Relaxed structures from a DFT study of these cases:
- the reaction [C4H12NSi]* + Ru(dmbd)(CO)3 → [C4H12NSi]Ru(dmbd)(CO)2* + CO (Ru(dmbd)(CO)3 = tricarbonyl(2,3-dimethylbutadiene)ruthenium) at a full inhibitor layer of bis(dimethylamino)dimethylsilane (bound by SiMe2(NMe2)2 + H* → SiC4H12N* + C2H7N; 2.1 per nm²) on amorphous SiO2 with 4.1 OH per nm²
- tricarbonyl(2,3-dimethylbutadiene)ruthenium adsorbed on a full inhibitor layer of bis(dimethylamino)dimethylsilane (bound by SiMe2(NMe2)2 + H* → SiC4H12N* + C2H7N; 2.1 per nm²) on amorphous SiO2 with 4.1 OH per nm²
- the reaction [C4H12NSi]* + Ru(dmbd)(CO)3 → [C4H12NSi]Ru(dmbd)(CO)2* + CO (Ru(dmbd)(CO)3 = tricarbonyl(2,3-dimethylbutadiene)ruthenium) at a full inhibitor layer of bis(dimethylamino)dimethylsilane (bound by SiMe2(NMe2)2 + H* → SiC4H12N* + C2H7N; 2.1 per nm²), less one molecule per cell, on amorphous SiO2 with 4.1 OH per nm²
- tricarbonyl(2,3-dimethylbutadiene)ruthenium adsorbed on a full inhibitor layer of bis(dimethylamino)dimethylsilane (bound by SiMe2(NMe2)2 + H* → SiC4H12N* + C2H7N; 2.1 per nm²), less one molecule per cell, on amorphous SiO2 with 4.1 OH per nm²
- the reaction O-H* + Ru(dmbd)(CO)3 → O-Ru(CO)3(dmbd·H)* (Ru(dmbd)(CO)3 = tricarbonyl(2,3-dimethylbutadiene)ruthenium) at a full inhibitor layer of bis(dimethylamino)dimethylsilane (bound by SiMe2(NMe2)2 + H* → SiC4H12N* + C2H7N; 2.1 per nm²), less one molecule per cell, on amorphous SiO2 with 4.1 OH per nm²
- the reaction O-H* + Ru(dmbd)(CO)3 → O-Ru(CO)3(dmbd·H)* (Ru(dmbd)(CO)3 = tricarbonyl(2,3-dimethylbutadiene)ruthenium) at a full inhibitor layer of bis(dimethylamino)dimethylsilane (bound by SiMe2(NMe2)2 + H* → SiC4H12N* + C2H7N; 2.1 per nm²) on amorphous SiO2 with 4.1 OH per nm²
- the reaction Ru(dmbd)(CO)3 → Ru(dmbd)(CO)2* + CO (Ru(dmbd)(CO)3 = tricarbonyl(2,3-dimethylbutadiene)ruthenium) at a full inhibitor layer of bis(dimethylamino)dimethylsilane (bound by SiMe2(NMe2)2 + H* → SiC4H12N* + C2H7N; 2.1 per nm²) on amorphous SiO2 with 4.1 OH per nm²

They can include metastable forms and reference structures, such as a clean host or a free molecule. Learned potentials proposed many of the starting structures, and made any amorphous part.

A slab (C21H55N3O63RuSi32), relaxed in r2SCAN+rVV10 with the first 34 atoms held:
175
Lattice="12.0481 0 0 -0.1842 12.0409 0 0 0 30" pbc="T T F"
H 6.495 8.504 6
H 1.397 2.37 6.221
H 5.891 4.253 6.189
H 11.44 11.547 6.236
O 0.269 11.591 6.618
O 0.771 2.226 6.933
O 8.161 3.645 7.092
H 10.633 4.226 7.212
Si 6.606 3.958 7.436
Si 6.571 8.685 7.449
Si 0.771 0.764 7.654
O 7.192 10.182 7.744
H 2.94 4.14 7.884
Si 9.444 3.98 8.027
O 5.941 2.668 8.148
O 7.549 7.546 8.092
O 5.076 8.57 8.086
O 2.237 0.405 8.21
O 6.488 5.182 8.481
O 9.145 0.083 8.704
O 11.695 0.874 8.784
O 9.067 5.368 8.81
O 3.884 10.753 8.875
O 9.703 2.679 8.951
Si 7.654 6.183 8.968
Si 7.948 10.878 9.001
Si 3.326 0.06 9.346
Si 10.2 1.178 9.301
Si 4.285 9.267 9.312
O 8.806 9.659 9.647
O 2.968 8.441 9.835
O 6.863 11.426 10.101
O 5.329 9.28 10.562
O 2.308 11.819 10.685
Si 3.007 4.302 9.334
O 3.009 5.897 9.474
O 4.471 1.163 9.659
Si 5.359 2.516 9.661
O 4.377 3.745 9.988
O 1.795 3.616 10.166
O 7.341 6.441 10.531
Si 2.845 7.027 10.586
O 6.539 2.62 10.778
O 10.338 1.098 10.906
Si 9.191 9.477 11.217
O 1.401 6.802 11.296
O 10.665 10.044 11.461
O 11.732 3.261 11.573
O 4.131 7.033 11.591
Si 1.298 3.327 11.685
Si 7.096 11.496 11.701
O 9.042 3.167 11.778
O 9.024 7.968 11.755
Si 10.454 2.35 11.945
Si 4.981 8.396 11.913
Si 7.602 2.443 11.988
Si 7.69 7.063 11.975
Si 2.005 0.31 12.13
O 7.945 0.866 12.065
O 8.152 10.35 12.106
O 1.993 1.945 12.22
O 0.298 11.889 12.332
O 6.429 7.963 12.489
O 1.671 4.594 12.664
O 5.837 11.332 12.7
Si 1.13 6.135 12.758
O 3.993 9.272 12.838
Si 11.411 10.656 12.756
O 7.981 5.934 13.082
O 0.305 9.436 13.24
O 11.657 6.155 13.344
O 2.737 11.62 13.253
O 10.739 1.811 13.434
O 7.046 2.808 13.469
O 1.878 7.196 13.753
O 10.313 11.244 13.819
Si 3.369 10.284 13.936
Si 1.114 8.543 14.317
H 7.912 10.256 14.26
Si 5.942 11.315 14.348
H 4.722 6.808 14.367
Si 10.26 0.693 14.497
O 9.28 4.184 14.572
Si 8.55 5.637 14.57
O 8.719 1.075 14.831
Si 7.334 1.917 14.816
O 6.187 0.783 14.9
Si 11.272 6.562 14.899
H 5.799 8.131 14.878
O 2.299 9.489 14.86
O 7.161 10.382 14.852
O 4.56 10.723 14.925
O 9.665 6.762 14.969
C 5.129 7.344 15.228
H 9.94 4.025 15.263
O -0.046 7.974 15.3
O 7.349 5.598 15.649
H 1.617 0.9 15.7
H 4.298 7.833 15.743
O 11.113 0.738 15.85
O 11.783 5.43 15.916
H 7.207 3.826 15.977
H 4.673 4.215 16.044
O 7.088 2.866 16.119
H 2.759 11.863 16.17
H 2.456 6.695 16.304
H 10.431 9.573 16.274
Si 6.005 6.24 16.422
C 2.002 0.267 16.501
H 2.144 3.614 16.497
H 8.133 8.034 16.765
N 0.863 11.264 16.836
C 4.929 4.815 16.922
H 9.113 10.595 16.859
H 5.082 0.601 17.057
O 10.443 3.196 17.148
C 10.141 10.281 17.052
Si 11.274 11.749 17.101
H 7.17 11.914 17.119
C 1.895 6.714 17.242
H 0.78 2.879 17.335
H 3.996 5.178 17.348
Si 0.64 5.344 17.325
H 1.427 7.692 17.337
H 2.241 0.912 17.361
C 1.49 3.702 17.369
H 2.297 9.852 17.436
H 6.97 9.163 17.478
C 9.45 2.866 17.642
C 7.481 8.2 17.625
H 5.404 4.155 17.651
N 6.554 7.095 17.797
C 1.411 10.359 17.832
H 10.923 7.378 17.873
H 10.138 9.751 18.008
C 7.516 0.313 18.098
C 4.994 0.69 18.138
H 2.606 6.614 18.065
H 0.676 9.597 18.102
H 2.119 3.594 18.257
H 9.663 6.219 18.335
H 4.341 1.535 18.36
Ru 7.772 2.481 18.365
H 8.121 8.294 18.511
H 4.312 11.824 18.499
C 10.65 6.617 18.61
C 11.332 0.574 18.743
N 11.66 5.578 18.677
H 8.098 11.848 18.676
C 6.345 0.815 18.769
H 12.005 1.431 18.807
H 5.044 8.167 18.849
H 1.71 10.878 18.759
C 5.692 7.281 18.949
H 10.326 0.924 18.975
H 5.058 6.407 19.106
C 7.608 4.161 19.189
H 11.446 11.905 19.522
H 10.544 7.123 19.578
H 0.142 3.845 19.731
H 10.448 4.143 19.668
C 11.431 4.626 19.743
O 7.568 5.052 19.92
H 6.297 7.41 19.852
C 6.558 1.548 19.958
H 4.595 2.449 20.183
C 7.96 1.723 20.319
H 8.604 0.847 20.359
C 1.503 7.101 20.5
O 0.909 8.061 20.511
H 11.476 5.124 20.72
C 5.46 2.155 20.778
H 8.151 2.414 21.136
H 5.823 3.033 21.314
H 5.115 1.436 21.528

A slab (C20H55N3O62RuSi32), relaxed in r2SCAN+rVV10 with the first 34 atoms held:
173
Lattice="12.0481 0 0 -0.1842 12.0409 0 0 0 30" pbc="T T F"
H 6.495 8.504 6
H 1.397 2.37 6.221
H 5.891 4.253 6.189
H 11.44 11.547 6.236
O 0.269 11.591 6.618
O 0.771 2.226 6.933
O 8.161 3.645 7.092
H 10.633 4.226 7.212
Si 6.606 3.958 7.436
Si 6.571 8.685 7.449
Si 0.771 0.764 7.654
O 7.192 10.182 7.744
H 2.94 4.14 7.884
Si 9.444 3.98 8.027
O 5.941 2.668 8.148
O 7.549 7.546 8.092
O 5.076 8.57 8.086
O 2.237 0.405 8.21
O 6.488 5.182 8.481
O 9.145 0.083 8.704
O 11.695 0.874 8.784
O 9.067 5.368 8.81
O 3.884 10.753 8.875
O 9.703 2.679 8.951
Si 7.654 6.183 8.968
Si 7.948 10.878 9.001
Si 3.326 0.06 9.346
Si 10.2 1.178 9.301
Si 4.285 9.267 9.312
O 8.806 9.659 9.647
O 2.968 8.441 9.835
O 6.863 11.426 10.101
O 5.329 9.28 10.562
O 2.308 11.819 10.685
Si 3.007 4.302 9.334
O 3.006 5.897 9.474
O 4.47 1.163 9.658
Si 5.358 2.516 9.661
O 4.376 3.746 9.988
O 1.795 3.615 10.166
O 7.341 6.441 10.531
Si 2.845 7.027 10.587
O 6.538 2.62 10.779
O 10.337 1.098 10.906
Si 9.191 9.477 11.217
O 1.403 6.803 11.3
O 10.665 10.044 11.463
O 11.732 3.262 11.572
O 4.133 7.031 11.59
Si 1.298 3.326 11.685
Si 7.096 11.497 11.701
O 9.041 3.167 11.777
O 9.024 7.968 11.755
Si 10.453 2.352 11.943
Si 4.982 8.395 11.912
Si 7.601 2.443 11.988
Si 7.69 7.062 11.975
Si 2.005 0.31 12.13
O 7.945 0.866 12.066
O 8.152 10.35 12.105
O 1.992 1.945 12.22
O 0.299 11.888 12.334
O 6.429 7.962 12.49
O 1.671 4.593 12.664
O 5.837 11.331 12.699
Si 1.131 6.135 12.761
O 3.993 9.27 12.838
Si 11.412 10.656 12.758
O 7.981 5.934 13.083
O 0.306 9.436 13.241
O 11.658 6.156 13.346
O 2.739 11.619 13.251
O 10.738 1.813 13.432
O 7.045 2.809 13.469
O 1.88 7.194 13.758
O 10.313 11.246 13.821
Si 3.37 10.283 13.935
Si 1.116 8.542 14.318
H 7.913 10.255 14.253
Si 5.943 11.314 14.347
H 4.726 6.814 14.386
Si 10.259 0.696 14.496
O 9.278 4.184 14.575
Si 8.549 5.638 14.571
O 8.719 1.079 14.833
Si 7.331 1.918 14.817
O 7.165 10.382 14.849
O 6.186 0.782 14.899
Si 11.272 6.564 14.901
H 5.798 8.146 14.885
O 2.3 9.489 14.86
O 4.562 10.721 14.923
O 9.664 6.764 14.968
C 5.134 7.358 15.242
H 9.93 4.022 15.272
O -0.044 7.976 15.302
H 1.606 0.932 15.64
O 7.347 5.6 15.65
O 11.116 0.746 15.846
H 4.302 7.844 15.759
O 11.783 5.436 15.92
H 7.199 3.824 15.987
O 7.074 2.863 16.122
H 4.652 4.258 16.087
H 2.772 11.921 16.102
H 10.48 9.584 16.266
C 2.017 0.32 16.444
Si 6.02 6.26 16.436
H 2.141 3.657 16.495
H 2.446 6.759 16.452
H 8.162 8.046 16.727
N 0.898 11.311 16.819
H 9.158 10.583 16.883
C 4.928 4.856 16.96
H 5.083 0.692 17.05
O 10.412 3.191 17.143
C 10.194 10.28 17.055
Si 11.304 11.767 17.096
H 7.201 11.893 17.102
H 2.265 0.983 17.286
H 0.769 2.886 17.285
C 1.475 3.71 17.361
H 4.006 5.24 17.392
Si 0.601 5.341 17.353
C 1.826 6.743 17.351
H 1.322 7.704 17.429
H 7.014 9.185 17.449
H 2.35 9.911 17.408
C 9.425 2.857 17.646
C 7.526 8.222 17.596
H 5.397 4.188 17.686
N 6.599 7.122 17.796
C 1.48 10.434 17.82
H 10.823 7.311 17.885
H 10.215 9.742 18.006
C 7.541 0.285 18.086
C 5.012 0.586 18.133
H 0.754 9.681 18.137
H 2.484 6.651 18.22
H 2.092 3.57 18.251
H 4.449 11.617 18.328
Ru 7.753 2.45 18.371
H 9.58 6.181 18.441
H 4.276 1.297 18.502
H 8.181 8.323 18.469
C 11.352 0.592 18.737
N 11.583 5.514 18.674
C 10.587 6.568 18.652
H 1.812 10.981 18.718
H 8.127 11.819 18.658
C 6.357 0.751 18.766
H 12.013 1.459 18.794
H 5.117 8.22 18.859
H 10.342 0.927 18.97
C 5.757 7.328 18.959
H 5.117 6.462 19.133
C 7.558 4.122 19.205
H 11.48 11.931 19.517
H 10.545 7.093 19.615
H 0.097 3.779 19.705
H 10.409 4.103 19.733
C 11.401 4.574 19.756
O 7.496 5.005 19.945
H 6.377 7.459 19.851
C 6.557 1.48 19.959
H 4.586 2.364 20.203
H 8.615 0.811 20.349
C 7.958 1.677 20.317
H 11.505 5.073 20.728
C 5.456 2.069 20.789
H 8.141 2.365 21.138
H 5.815 2.945 21.33
H 5.122 1.34 21.535

A slab (C12H45N3O60Si32), relaxed in r2SCAN+rVV10 with the first 34 atoms held:
152
Lattice="12.0481 0 0 -0.1842 12.0409 0 0 0 27.5" pbc="T T F"
H 6.495 8.504 6
H 1.397 2.37 6.221
H 5.891 4.253 6.189
H 11.44 11.547 6.235
O 0.269 11.591 6.618
O 0.771 2.226 6.933
O 8.161 3.645 7.092
H 10.633 4.226 7.212
Si 6.606 3.958 7.436
Si 6.571 8.685 7.449
Si 0.771 0.764 7.654
O 7.192 10.182 7.743
H 2.94 4.14 7.884
Si 9.444 3.98 8.027
O 5.941 2.668 8.148
O 7.549 7.546 8.092
O 5.076 8.57 8.086
O 2.237 0.405 8.21
O 6.488 5.182 8.481
O 9.145 0.083 8.704
O 11.695 0.874 8.784
O 9.067 5.368 8.81
O 3.884 10.753 8.875
O 9.703 2.679 8.951
Si 7.654 6.183 8.968
Si 7.948 10.878 9
Si 3.326 0.06 9.347
Si 10.2 1.178 9.301
Si 4.285 9.267 9.312
O 8.806 9.659 9.647
O 2.968 8.441 9.835
O 6.863 11.426 10.101
O 5.329 9.28 10.562
O 2.308 11.819 10.685
Si 3.007 4.294 9.334
O 3.013 5.89 9.465
O 4.473 1.162 9.661
Si 5.364 2.514 9.666
O 4.376 3.741 9.991
O 1.794 3.605 10.167
O 7.308 6.462 10.517
Si 2.853 7.022 10.573
O 6.536 2.627 10.795
O 10.347 1.098 10.904
Si 9.189 9.472 11.214
O 1.417 6.8 11.289
O 10.674 10.014 11.447
O 11.731 3.253 11.591
O 4.141 7.033 11.574
Si 1.297 3.316 11.686
O 9.012 7.964 11.74
Si 7.096 11.488 11.706
O 9.044 3.158 11.817
Si 4.983 8.395 11.915
O 7.969 0.853 12.02
Si 10.455 2.336 11.957
Si 7.604 2.423 12.001
Si 7.68 7.062 11.963
Si 2.004 0.299 12.131
O 8.15 10.339 12.109
O 1.985 1.933 12.227
O 0.306 11.851 12.321
O 6.412 7.939 12.525
O 1.68 4.584 12.657
Si 1.147 6.128 12.745
Si 11.439 10.603 12.739
O 5.851 11.35 12.733
O 4.001 9.251 12.867
O 8.006 5.907 13.022
O 0.331 9.378 13.214
O 11.666 6.182 13.286
O 2.73 11.607 13.258
O 10.744 1.769 13.437
O 7.044 2.717 13.495
H 4.908 5.773 13.456
O 1.911 7.163 13.759
O 10.359 11.179 13.819
Si 3.355 10.273 13.948
H 5.131 4.12 14.014
C 4.778 5.109 14.311
Si 1.129 8.502 14.317
H 7.862 10.186 14.311
Si 5.922 11.3 14.388
Si 10.265 0.626 14.469
H 3.703 5.05 14.5
Si 8.509 5.736 14.558
O 8.7 0.915 14.746
Si 7.363 1.829 14.847
O 9.199 4.291 14.761
Si 11.26 6.552 14.843
O 9.672 6.839 14.872
O 2.281 9.48 14.874
O 7.101 10.317 14.887
O 4.529 10.718 14.945
O 6.163 0.757 14.981
O -0.009 7.928 15.314
H 8.793 3.765 15.475
O 7.273 5.982 15.558
O 11.775 5.38 15.797
Si 5.662 5.755 15.797
H 5.442 8.183 15.789
O 11.062 0.697 15.861
H 1.594 0.792 16.048
O 7.474 2.768 16.147
H 4.099 3.304 16.144
H 10.231 9.521 16.142
H 3.917 7.455 16.294
H 6.743 3.435 16.429
C 5.002 7.383 16.391
H 2.609 11.603 16.483
H 1.557 3.234 16.744
H 8.899 10.541 16.7
C 1.893 0.084 16.821
C 9.915 10.206 16.929
H 11.977 2.651 17.006
N 5.63 4.468 17.01
C 4.456 3.601 17.13
H 2.335 6.093 17.12
N 0.646 11.165 17.064
Si 11.047 11.666 17.118
C 0.689 3.325 17.401
Si 0.127 5.083 17.377
H 5.264 7.586 17.432
H 1.93 9.576 17.528
H 2.167 0.656 17.722
H 4.727 2.691 17.674
H 3.637 4.088 17.672
H 9.013 4.407 17.79
C 1.515 6.236 17.829
H 9.477 6.867 17.815
H 1.233 7.287 17.779
H 9.854 9.641 17.863
C 1.07 10.104 17.956
H 0.265 9.379 18.092
H 6.978 5.53 18.233
C 6.141 4.838 18.333
H 0.985 2.986 18.395
N 10.827 5.331 18.411
H 11.049 7.421 18.409
H 10.232 3.316 18.462
C 9.803 4.313 18.549
C 10.274 6.666 18.549
H 9.738 0.904 18.623
C 10.756 0.51 18.69
H 1.895 6.03 18.832
H 11.426 1.335 18.934
H 6.499 3.948 18.859
H 5.365 5.313 18.946
H 1.369 10.474 18.95
H 9.323 4.387 19.533
H 10.596 11.847 19.527
H 9.848 6.806 19.55

A slab (C17H44N2O63RuSi31), relaxed in r2SCAN+rVV10 with the first 34 atoms held:
158
Lattice="12.0481 0 0 -0.1842 12.0409 0 0 0 30" pbc="T T F"
H 6.495 8.504 6
H 1.397 2.37 6.221
H 5.891 4.253 6.189
H 11.44 11.547 6.236
O 0.269 11.591 6.618
O 0.771 2.226 6.933
O 8.161 3.645 7.092
H 10.633 4.226 7.212
Si 6.606 3.958 7.436
Si 6.571 8.685 7.449
Si 0.771 0.764 7.654
O 7.192 10.182 7.744
H 2.94 4.14 7.884
Si 9.444 3.98 8.027
O 5.941 2.668 8.148
O 7.549 7.546 8.092
O 5.076 8.57 8.086
O 2.237 0.405 8.21
O 6.488 5.182 8.481
O 9.145 0.083 8.704
O 11.695 0.874 8.784
O 9.067 5.368 8.81
O 3.884 10.753 8.875
O 9.703 2.679 8.951
Si 7.654 6.183 8.968
Si 7.948 10.878 9.001
Si 3.326 0.06 9.346
Si 10.2 1.178 9.301
Si 4.285 9.267 9.312
O 8.806 9.659 9.647
O 2.968 8.441 9.835
O 6.863 11.426 10.101
O 5.329 9.28 10.562
O 2.308 11.819 10.685
Si 3.02 4.296 9.33
O 3.002 5.89 9.479
O 4.471 1.166 9.662
Si 5.365 2.515 9.664
O 4.391 3.751 9.99
O 1.815 3.575 10.141
O 7.319 6.454 10.524
Si 2.841 7.027 10.584
O 6.555 2.629 10.776
O 10.346 1.081 10.899
Si 9.188 9.485 11.222
O 1.394 6.804 11.289
O 11.742 3.265 11.529
O 10.661 10.031 11.515
O 4.124 7.04 11.589
Si 1.312 3.308 11.659
O 9.011 7.971 11.734
Si 7.09 11.492 11.708
O 9.065 3.167 11.828
Si 10.487 2.331 11.915
Si 4.966 8.405 11.922
O 7.973 0.858 12.019
Si 7.605 2.421 11.991
Si 7.669 7.091 11.964
Si 2.006 0.283 12.14
O 8.145 10.348 12.109
O 1.965 1.919 12.217
O 0.321 11.809 12.353
O 6.404 7.965 12.513
O 1.705 4.58 12.618
Si 1.161 6.118 12.749
O 5.846 11.367 12.731
Si 11.411 10.613 12.825
O 3.993 9.263 12.877
O 7.974 5.975 13.069
O 2.74 11.609 13.268
O 10.766 1.825 13.403
O 11.708 6.099 13.373
O 0.216 9.35 13.368
O 7.078 2.775 13.475
H 5.251 5.364 13.542
H 9.3 3.871 13.6
O 1.933 7.175 13.732
O 10.365 11.265 13.894
Si 3.364 10.281 13.974
Si 1.131 8.463 14.372
H 7.973 10.397 14.421
Si 5.937 11.341 14.391
Si 10.313 0.734 14.519
H 4.89 3.931 14.493
O 9.288 4.225 14.499
C 4.835 5.02 14.492
H 3.785 5.317 14.503
Si 8.553 5.676 14.555
O 8.742 1.025 14.776
O 6.201 0.804 14.948
Si 7.378 1.907 14.854
H 1.036 2.714 14.887
Si 11.3 6.436 14.943
O 2.273 9.485 14.888
O 7.131 10.371 14.887
O 4.548 10.744 14.949
O 9.711 6.749 14.97
H 5.935 8.171 15.137
H 2.394 3.795 15.229
O 0.09 7.774 15.413
C 1.622 3.174 15.685
O 7.388 5.635 15.658
H 4.312 7.807 15.738
O 11.198 0.869 15.838
O 11.682 5.222 15.903
Si 5.723 5.831 15.906
C 5.379 7.65 15.918
H 10.399 9.616 15.9
H 7.508 3.753 16.113
H 2.126 2.369 16.225
O 7.272 2.817 16.165
H 11.214 1.741 16.348
H 4.476 3.343 16.635
H 9.145 10.51 16.749
Si 0.508 4.155 16.791
H 5.62 8.141 16.862
C 10.082 9.966 16.885
H 9.702 4.204 17.149
H 7.806 8.609 17.243
H 10.835 10.661 17.247
N 5.29 5.126 17.399
N 11.405 3.016 17.477
C 4.781 3.779 17.584
H 2.222 5.705 17.666
H 8.534 7.046 17.82
C 8.592 8.129 17.815
C 9.872 8.781 17.771
C 10.085 3.5 17.886
H 9.384 2.663 17.952
H 5.535 3.117 18.024
H 0.844 8.421 17.998
C 1.399 5.127 18.098
H 0.906 1.777 18.211
H 3.912 3.795 18.251
C 11.97 2.14 18.512
H 6.099 6.73 18.504
H 11.322 1.268 18.649
H 0.708 5.824 18.579
C 10.872 8.272 18.649
H 0.203 9.946 18.605
C 5.744 5.709 18.65
C 0.195 8.868 18.758
H 10.119 3.995 18.865
H 1.824 4.487 18.874
H 6.566 5.129 19.095
H 9.911 6.343 19.051
H 4.93 5.74 19.384
O 7.554 11.447 19.438
H 0.015 2.652 19.477
C 10.475 7.164 19.479
C 8.132 10.473 19.62
H 0.631 8.652 19.733
Ru 9.087 8.833 19.845
H 11.171 6.867 20.256
C 7.751 7.849 20.789
O 6.958 7.23 21.337
C 10.064 9.47 21.358
O 10.674 9.824 22.262

A slab (C17H44N2O63RuSi31), relaxed in r2SCAN+rVV10 with the first 34 atoms held:
158
Lattice="12.0481 0 0 -0.1842 12.0409 0 0 0 30" pbc="T T F"
H 6.495 8.504 6
H 1.397 2.37 6.221
H 5.891 4.253 6.189
H 11.44 11.547 6.236
O 0.269 11.591 6.618
O 0.771 2.226 6.933
O 8.161 3.645 7.092
H 10.633 4.226 7.212
Si 6.606 3.958 7.436
Si 6.571 8.685 7.449
Si 0.771 0.764 7.654
O 7.192 10.182 7.744
H 2.94 4.14 7.884
Si 9.444 3.98 8.027
O 5.941 2.668 8.148
O 7.549 7.546 8.092
O 5.076 8.57 8.086
O 2.237 0.405 8.21
O 6.488 5.182 8.481
O 9.145 0.083 8.704
O 11.695 0.874 8.784
O 9.067 5.368 8.81
O 3.884 10.753 8.875
O 9.703 2.679 8.951
Si 7.654 6.183 8.968
Si 7.948 10.878 9.001
Si 3.326 0.06 9.346
Si 10.2 1.178 9.301
Si 4.285 9.267 9.312
O 8.806 9.659 9.647
O 2.968 8.441 9.835
O 6.863 11.426 10.101
O 5.329 9.28 10.562
O 2.308 11.819 10.685
Si 3.022 4.296 9.33
O 3.019 5.891 9.467
O 4.473 1.163 9.661
Si 5.366 2.512 9.662
O 4.391 3.746 9.992
O 1.815 3.586 10.147
O 7.319 6.454 10.525
Si 2.85 7.023 10.576
O 6.56 2.619 10.768
O 10.339 1.078 10.899
Si 9.187 9.484 11.224
O 1.403 6.794 11.274
O 11.739 3.259 11.527
O 10.653 10.04 11.529
O 4.13 7.034 11.586
Si 1.308 3.309 11.662
O 9.009 7.971 11.735
Si 7.087 11.49 11.706
O 9.061 3.16 11.836
Si 10.486 2.325 11.919
Si 4.968 8.401 11.92
O 7.965 0.854 12.038
Si 7.598 2.418 11.993
Si 7.666 7.089 11.966
Si 2.002 0.282 12.141
O 8.139 10.344 12.11
O 1.964 1.919 12.218
O 0.316 11.814 12.364
O 6.406 7.969 12.516
O 1.697 4.579 12.628
Si 1.163 6.124 12.738
O 5.836 11.354 12.719
Si 11.399 10.623 12.843
O 3.989 9.259 12.87
O 7.974 5.975 13.072
O 11.702 6.127 13.338
O 2.743 11.608 13.266
O 10.769 1.822 13.406
O 0.217 9.363 13.373
O 7.046 2.782 13.466
H 9.302 3.866 13.58
O 1.93 7.183 13.721
O 10.348 11.273 13.914
Si 3.362 10.275 13.967
H 7.943 10.315 14.335
Si 1.132 8.47 14.371
Si 5.942 11.321 14.374
Si 10.307 0.749 14.538
O 9.278 4.209 14.484
Si 8.575 5.67 14.546
O 8.744 1.09 14.809
O 6.216 0.778 14.938
Si 7.35 1.929 14.85
Si 11.315 6.449 14.914
O 2.278 9.486 14.889
O 7.134 10.341 14.858
O 4.556 10.725 14.944
O 9.726 6.751 14.956
H 1.49 2.781 15.1
H 5.413 7.934 15.197
H 4.553 6.396 15.271
H 2.549 4.17 15.364
O 0.093 7.78 15.41
O 7.434 5.633 15.669
O 11.207 0.866 15.848
O 11.714 5.209 15.835
C 1.915 3.435 15.866
C 5.055 7.154 15.876
H 7.27 3.809 16.068
O 7.162 2.848 16.152
H 11.297 1.749 16.332
H 2.563 2.828 16.502
H 4.319 7.612 16.541
H 7.873 8.516 16.657
Si 0.567 4.267 16.828
Si 6.518 6.483 16.799
H 9.745 4.069 17.002
H 7.986 11.19 17.115
H 4.129 5.022 17.237
N 11.523 3.031 17.43
H 4.721 11.515 17.411
C 7.611 7.827 17.463
H 7.859 0.821 17.584
H 5.756 0.995 17.67
H 5.018 3.563 17.71
C 10.173 3.469 17.803
H 1.824 6.15 17.812
H 9.531 2.597 17.949
H 8.543 7.448 17.887
C 8.047 11.903 17.943
C 4.82 4.611 17.973
N 6.042 5.39 18.019
C 5.218 0.193 18.174
H 1.063 1.88 18.215
C 1.2 5.342 18.203
H 7.095 8.401 18.236
H 9.102 12.014 18.199
C 0.057 2.2 18.494
H 4.312 0.607 18.62
H 11.497 1.302 18.632
H 10.169 4.046 18.737
H 0.37 5.804 18.744
H 7.246 3.838 18.813
H 4.323 4.624 18.95
H 1.799 4.781 18.923
C 6.975 4.886 19.011
H 7.892 5.477 19.019
C 7.268 11.384 19.113
C 5.853 11.538 19.218
H 0.103 2.729 19.454
H 6.536 4.931 20.014
C 7.92 10.749 20.225
H 9.005 10.763 20.215
C 5.249 11.035 20.421
H 4.204 11.28 20.574
H 7.496 9.857 20.671
H 5.535 10.066 20.813
C 8.503 1.614 20.909
O 9.43 2.29 20.862
Ru 6.988 0.457 20.973
C 5.746 1.903 21.056
O 4.966 2.744 21.077
C 6.868 12.026 22.828
O 6.898 11.688 23.92
